Relaxed structures: Ti5Ga2N3

One point defect at a time was put into Ti5Ga2N3: Ti vacancy (site 2 of 3); Ti vacancy (site 3 of 3). The perfect cell has 40 atoms. Its lattice was held, and the atoms relaxed.

A neutral Ti vacancy (site 2 of 3) in Ti5Ga2N3 (R-3m), 40-atom cell, relaxed in r2SCAN:
{"group": "R3m", "cell": {"a": 5.991, "c": 47.12}, "sites": [["Ga", "3a", 0, 0, 0.0967], ["Ga", "3a", 0, 0, 0.9033], ["Ga", "9b", 0.0073, 0.5037, 0.0966], ["Ga", "9b", 0.0091, 0.5046, 0.9029], ["N", "3a", 0, 0, 0.3599], ["N", "3a", 0, 0, 0.501], ["N", "3a", 0, 0, 0.6404], ["N", "9b", 0.0004, 0.5002, 0.6401], ["N", "9b", 0.0007, 0.5003, 0.3599], ["N", "9b", 0.0133, 0.5067, 0.4992], ["Ti", "3a", 0, 0, 0.2834], ["Ti", "3a", 0, 0, 0.7177], ["Ti", "3a", 0, 0, 0.8076], ["Ti", "3a", 0, 0, 0.9999], ["Ti", "9b", 0.0002, 0.5001, 0.7169], ["Ti", "9b", 0.0009, 0.5005, 0.2829], ["Ti", "9b", 0.0073, 0.5036, 0.8105], ["Ti", "9b", 0.167, 0.334, 0.3335], ["Ti", "9b", 0.1685, 0.337, 0.5238]]}

A neutral Ti vacancy (site 2 of 3) in Ti5Ga2N3 (R-3m), 40-atom cell, relaxed in PBEsol:
{"group": "R3m", "cell": {"a": 5.957, "c": 46.8}, "sites": [["Ga", "3a", 0, 0, 0.0967], ["Ga", "3a", 0, 0, 0.9034], ["Ga", "9b", 0.1698, 0.3397, 0.2368], ["Ga", "9b", 0.1706, 0.3413, 0.4304], ["N", "3a", 0, 0, 0.3597], ["N", "3a", 0, 0, 0.4992], ["N", "3a", 0, 0, 0.64], ["N", "9b", 0.1669, 0.3338, 0.6933], ["N", "9b", 0.167, 0.334, 0.9734], ["N", "9b", 0.1723, 0.3445, 0.8339], ["Ti", "3a", 0, 0, 0.0001], ["Ti", "3a", 0, 0, 0.1922], ["Ti", "3a", 0, 0, 0.2827], ["Ti", "3a", 0, 0, 0.7163], ["Ti", "9b", 0.0007, 0.5003, 0.9999], ["Ti", "9b", 0.0039, 0.5019, 0.8097], ["Ti", "9b", 0.1667, 0.3335, 0.6167], ["Ti", "9b", 0.167, 0.3341, 0.0501], ["Ti", "9b", 0.1699, 0.3397, 0.5228]]}

A neutral Ti vacancy (site 3 of 3) in Ti5Ga2N3 (R-3m), 40-atom cell, relaxed in r2SCAN:
{"group": "R3m", "cell": {"a": 5.991, "c": 47.12}, "sites": [["Ga", "3a", 0, 0, 0.0959], ["Ga", "3a", 0, 0, 0.9043], ["Ga", "9b", 0.0064, 0.5032, 0.9047], ["Ga", "9b", 0.1667, 0.3335, 0.4293], ["N", "3a", 0, 0, 0.3593], ["N", "3a", 0, 0, 0.4998], ["N", "3a", 0, 0, 0.6394], ["N", "9b", 0.0006, 0.5003, 0.5002], ["N", "9b", 0.0024, 0.5012, 0.3594], ["N", "9b", 0.0105, 0.5052, 0.6406], ["Ti", "3a", 0, 0, 0.0018], ["Ti", "3a", 0, 0, 0.1908], ["Ti", "3a", 0, 0, 0.7165], ["Ti", "3a", 0, 0, 0.8089], ["Ti", "9b", 0.0002, 0.5001, 0.8088], ["Ti", "9b", 0.0013, 0.5006, 0.1912], ["Ti", "9b", 0.0049, 0.5025, 0.9989], ["Ti", "9b", 0.1667, 0.3335, 0.0497], ["Ti", "9b", 0.1695, 0.3389, 0.6173]]}

A neutral Ti vacancy (site 3 of 3) in Ti5Ga2N3 (R-3m), 40-atom cell, relaxed in PBEsol:
{"group": "R3m", "cell": {"a": 5.957, "c": 46.8}, "sites": [["Ga", "3a", 0, 0, 0.0956], ["Ga", "3a", 0, 0, 0.9042], ["Ga", "9b", 0.0002, 0.5001, 0.9041], ["Ga", "9b", 0.17, 0.34, 0.4285], ["N", "3a", 0, 0, 0.3605], ["N", "3a", 0, 0, 0.5002], ["N", "3a", 0, 0, 0.6407], ["N", "9b", 0.167, 0.334, 0.8332], ["N", "9b", 0.1677, 0.3354, 0.9739], ["N", "9b", 0.1708, 0.3416, 0.693], ["Ti", "3a", 0, 0, 0.191], ["Ti", "3a", 0, 0, 0.2837], ["Ti", "3a", 0, 0, 0.8093], ["Ti", "3a", 0, 0, 0.9983], ["Ti", "9b", 0.0001, 0.5001, 0.2838], ["Ti", "9b", 0.0057, 0.5028, 0.7157], ["Ti", "9b", 0.1667, 0.3334, 0.5244], ["Ti", "9b", 0.1671, 0.3343, 0.1422], ["Ti", "9b", 0.1689, 0.3377, 0.3343]]}
